Relaxed point defects in CdTiO3 (Pna21)

Each is one defect in a periodic cell, named by the atoms that it adds and removes. Nearby atoms may have rearranged, and its site needn't be the most stable one. Unless it was free, the lattice is the bulk crystal's, which may come from another functional.

One interstitial H atom (Cd16HO48Ti16, charge +1), loosely relaxed in r2SCAN:
81
Lattice="0 -10.6049 0 5.4278 -5.3024 7.6693 -5.4278 -5.3024 7.6693" pbc="T T T"
Ti -0.029 -2.661 0.073
O -0.159 -8.43 1.93
O -0.116 -3.098 1.935
Cd 0.213 -10.654 1.979
Cd 0.214 -5.325 1.997
O 1.587 -12.172 3.507
O -1.134 -11.676 3.501
O 1.545 -6.848 3.533
O -1.146 -6.395 3.479
Ti 0.017 -13.245 3.906
Ti -2.694 -10.6 3.919
Ti 2.723 -10.628 3.928
Ti 0 -7.954 3.911
Ti -2.696 -5.326 3.879
Ti 2.721 -5.291 3.924
O -1.6 -3.729 4.148
O 1.084 -9.545 4.207
O -1.643 -9.008 4.238
O 1.082 -4.238 4.227
Cd -2.956 -13.315 5.576
Cd 2.455 -13.311 5.816
O 0.144 -12.785 5.773
O -2.556 -11.081 5.781
O 2.877 -11.083 5.779
Cd -0.191 -10.554 5.817
Cd 2.492 -8.006 5.827
Cd -2.917 -7.949 5.809
O 0.14 -7.483 5.779
O 2.858 -5.768 5.787
O -2.538 -5.719 5.764
Cd -0.219 -5.248 5.813
O -4.343 -14.867 7.329
O 1.088 -14.835 7.345
O 3.8 -14.315 7.333
O -1.726 -14.169 7.348
O 1.146 -9.516 7.325
O -1.601 -8.994 7.332
O 3.852 -9.022 7.337
O -4.292 -9.573 7.361
Ti 2.675 -15.901 7.749
Ti 5.339 -13.318 7.72
H -2.938 -13.031 7.748
Ti 2.682 -10.61 7.744
Ti -2.663 -10.506 7.732
Ti 0.012 -7.906 7.75
Ti -2.758 -15.888 7.751
Ti -0.062 -13.237 7.75
O -3.625 -12.376 8.049
O 1.661 -12.208 8.04
O -1.028 -11.595 8.041
O 4.429 -11.649 8.042
O -3.762 -6.903 8.032
O 4.348 -6.355 8.043
O -1.052 -6.302 8.012
O 1.647 -6.909 8.063
O -2.863 -15.437 9.612
O 2.554 -15.434 9.61
O -0.158 -13.703 9.612
Cd 2.926 -13.213 9.647
O -2.876 -10.151 9.607
O 2.565 -10.136 9.601
O -0.185 -8.405 9.593
Cd 0.211 -15.929 9.659
Cd 0.213 -10.634 9.676
Cd -2.518 -7.906 9.656
Cd 2.952 -7.908 9.651
Cd -2.459 -13.242 9.904
O 1.587 -17.498 11.172
O -1.126 -16.972 11.162
O 1.588 -12.191 11.178
O -1.125 -11.671 11.208
Ti -0.018 -18.544 11.566
Ti 0.04 -13.266 11.603
O 1.066 -14.868 11.882
O -1.627 -14.309 11.91
O 1.07 -9.557 11.853
O -1.648 -8.996 11.891
O 0.157 -18.099 13.446
Cd -0.204 -15.868 13.51
O 0.188 -12.791 13.456
Cd -0.22 -10.571 13.455

One interstitial H atom (Cd16HO48Ti16, charge -1), loosely relaxed in r2SCAN:
81
Lattice="0 -10.6049 0 5.4278 -5.3024 7.6693 -5.4278 -5.3024 7.6693" pbc="T T T"
Ti -0.014 -7.956 0.069
Ti -0.03 -2.659 0.055
O -0.1 -8.407 1.945
O -0.146 -3.121 1.92
Cd 0.207 -10.655 1.967
Cd 0.228 -5.335 1.983
O 1.586 -12.184 3.488
O -1.115 -11.669 3.497
O -1.152 -6.38 3.463
O 1.513 -6.791 3.594
Ti -0.006 -13.253 3.939
Ti 2.728 -10.669 3.904
Ti -2.722 -10.65 3.908
Ti -2.715 -5.323 3.914
Ti 2.752 -5.295 3.909
Ti -0.071 -7.955 3.954
O 1.096 -9.516 4.206
O -1.632 -9.004 4.233
O 1.099 -4.222 4.203
O -1.643 -3.706 4.178
O -2.602 -5.834 5.737
Cd -2.927 -13.328 5.816
O 0.136 -12.794 5.756
O -2.56 -11.1 5.763
O 2.872 -11.085 5.754
Cd -0.176 -10.57 5.811
Cd -2.99 -8.04 5.809
Cd 2.5 -8.011 5.801
O 0.132 -7.454 5.791
O 2.893 -5.775 5.779
Cd -0.158 -5.246 5.786
Cd 2.433 -13.318 5.879
O -1.469 -14.525 7.078
O -4.238 -14.771 7.314
O 1.183 -14.824 7.343
O 3.872 -14.307 7.347
O -4.269 -9.505 7.321
O 1.169 -9.467 7.292
O -1.603 -8.959 7.326
O 3.852 -9.023 7.302
Ti 2.668 -15.903 7.741
Ti -2.709 -10.613 7.738
Ti -0.033 -7.991 7.741
Ti -2.69 -5.347 7.71
Ti -0.178 -13.261 7.831
Ti 2.685 -10.628 7.764
O -0.938 -11.442 7.878
O 1.635 -12.158 8.034
O -3.809 -12.126 8.045
O -3.785 -6.905 8.001
O 4.382 -6.338 8.035
O 4.353 -11.636 8.051
O 1.643 -6.878 8.082
O -1.076 -6.371 8.089
H -1.674 -13.223 8.625
Cd 0.254 -15.996 9.636
O -2.887 -15.508 9.579
O 2.62 -15.442 9.631
Cd 2.868 -13.222 9.621
O -2.825 -10.128 9.615
O 2.545 -10.111 9.602
O -0.152 -8.443 9.616
Cd -2.511 -7.901 9.621
Cd 2.954 -7.906 9.638
O 0.154 -13.775 9.652
Cd 0.219 -10.661 9.655
Cd -2.82 -13.304 9.889
O 1.584 -17.483 11.151
O -1.117 -16.977 11.153
O 1.577 -12.151 11.169
O -1.133 -11.685 11.155
Ti 0.016 -13.272 11.539
Ti -0.01 -18.57 11.596
O -1.641 -14.306 11.816
O 1.099 -14.86 11.942
O 1.069 -9.538 11.907
O -1.638 -8.983 11.922
O 0.159 -18.059 13.438
O 0.127 -12.786 13.424
Cd -0.22 -15.845 13.517
Cd -0.191 -10.57 13.526
